Relaxed structures: Fm-3m TiC(100) on Fm-3m TiN(100)

1 cell of TiC(100) on 1 of TiN(100), with [01-1] along [011]; the film is strained by −2.2% and −2.2% in the plane and +1.2% along its normal. The learned potential PET-MAD placed the film on the substrate, for up to three pairs of terminations. DFT then relaxed up to 6 Å on each side of the interface, with the rest of the substrate held and the rest of the film rigid, and the same atoms of each slab alone.

The slab of Fm-3m TiN(100) alone (6 N and 6 Ti atoms), relaxed in r2SCAN+rVV10:
12
Lattice="2.9929 0 0 0 2.9929 0 0 0 24" pbc="T T F"
N 0.001 2.993 6.664
Ti 1.496 1.494 6.846
N 1.496 1.495 8.827
Ti 2.991 2.991 8.847
Ti 1.494 1.496 10.927
N 2.992 2.992 10.957
N 1.495 1.496 13.018
Ti 2.991 2.992 13.066
Ti 1.495 1.496 15.103
N 2.991 2.992 15.168
Ti 2.991 2.992 17.135
N 1.494 1.496 17.304
